Relaxed surfaces of Sc2PdGe (P21/m)

Miller indices refer to the conventional cell with roughly a = 5.5 Å, b = 4.2 Å, c = 7.1 Å, beta = 110.3°. A slab's termination, or an adsorbate's site, needn't be the most stable one. Unless it was free, the lattice is the bulk crystal's, which may come from another functional.

A (100) slab (6 Ge, 6 Pd and 12 Sc atoms), relaxed in r2SCAN:
24
Lattice="4.1706 0 0 0 7.1404 0 0 0 28.1546" pbc="T T F"
Sc 1.043 2.53 7.58
Sc 1.043 6.301 7.598
Ge 3.128 4.408 7.893
Pd 3.128 0.857 8.238
Pd 1.043 4.415 9.688
Ge 1.043 0.862 9.899
Sc 3.128 2.736 10.398
Sc 3.128 6.117 10.355
Sc 1.043 4.411 12.58
Sc 1.043 1.017 12.666
Ge 3.128 6.257 13.144
Pd 3.128 2.764 13.303
Pd 1.043 6.265 14.852
Ge 1.043 2.772 15.01
Sc 3.128 0.872 15.488
Sc 3.128 4.619 15.574
Sc 1.043 2.912 17.799
Sc 1.043 6.294 17.756
Ge 3.128 1.027 18.256
Pd 3.128 4.614 18.467
Pd 1.043 1.032 19.916
Ge 1.043 4.621 20.261
Sc 3.128 2.728 20.557
Sc 3.128 6.499 20.574

A (11-2) slab (8 Ge, 8 Pd and 16 Sc atoms), relaxed in r2SCAN:
32
Lattice="6.8846 0 0 -0.1275 8.4494 0 0 0 23.7602" pbc="T T F"
Ge 5.024 7.427 7.506
Pd 1.602 3.197 7.615
Sc 3.82 1.44 7.761
Sc 0.257 5.695 7.779
Ge 5.911 3.141 8.208
Sc 3.788 4.939 8.188
Pd 2.471 7.377 8.345
Sc 0.37 0.632 8.396
Ge 2.777 0.852 10.246
Sc 1.398 3.364 10.18
Pd 6.071 5.013 10.193
Sc 4.878 7.523 10.31
Sc 1.305 6.813 10.72
Sc 4.908 2.523 10.856
Ge 3.506 5.029 11.011
Pd 0.245 0.85 11.139
Pd 3.418 7.232 12.621
Ge 0.158 3.054 12.749
Sc 5.64 5.559 12.904
Sc 2.358 1.269 13.04
Sc 5.669 0.559 13.45
Ge 0.886 7.23 13.514
Pd 4.477 3.069 13.567
Sc 2.265 4.718 13.58
Pd 1.192 0.705 15.415
Sc 3.294 7.45 15.365
Sc 6.76 3.143 15.573
Ge 4.637 4.941 15.552
Sc 3.406 2.387 15.981
Sc 6.728 6.642 15.999
Pd 2.061 4.885 16.146
Ge 5.523 0.655 16.255

A (012) slab (8 Ge, 8 Pd and 16 Sc atoms), relaxed in r2SCAN:
32
Lattice="5.4776 0 0 -2.4622 10.7004 0 0 0 23.6132" pbc="T T F"
Ge 4.135 4.696 7.41
Pd 2.851 10.048 7.635
Sc -0.141 2.174 7.7
Sc -1.512 7.408 7.791
Sc 1.365 5.238 8.102
Ge 1.195 8.04 8.124
Pd 2.529 2.751 8.297
Sc 0.044 10.674 8.371
Ge 4.127 1.715 10.19
Sc 4.079 4.578 10.202
Pd 2.791 7.069 10.184
Sc 2.815 9.795 10.197
Sc 1.34 2.191 10.652
Sc 0.023 7.659 10.728
Ge 1.263 5.027 10.944
Pd 0.05 10.415 11.087
Pd 2.965 3.537 12.527
Ge 1.752 8.924 12.669
Sc 2.992 6.292 12.885
Sc 4.138 1.06 12.961
Ge 1.35 1.536 13.424
Sc 0.2 4.156 13.416
Pd 0.224 6.883 13.43
Sc -1.064 9.373 13.411
Sc 2.972 3.278 15.242
Pd 2.949 0.5 15.317
Ge 1.82 5.911 15.49
Sc 1.65 8.714 15.511
Sc -0.95 6.543 15.822
Sc 0.141 1.077 15.913
Pd 0.165 3.904 15.978
Ge -1.12 9.256 16.204

A (001) slab (4 Ge, 4 Pd and 8 Sc atoms), relaxed in r2SCAN:
16
Lattice="4.1706 0 0 0 5.4776 0 0 0 27.1802" pbc="T T F"
Sc 3.128 1.135 7.658
Ge 3.128 3.836 8.268
Pd 1.043 5.422 8.711
Sc 1.043 2.628 9.78
Sc 3.128 5.443 10.663
Pd 3.128 2.68 11.588
Ge 1.043 4.272 12.214
Sc 1.043 1.46 13.048
Sc 3.128 4.018 14.132
Ge 3.128 1.206 14.966
Pd 1.043 2.797 15.592
Sc 1.043 0.034 16.517
Sc 3.128 2.849 17.4
Pd 3.128 0.055 18.469
Ge 1.043 1.642 18.912
Sc 1.043 4.343 19.522
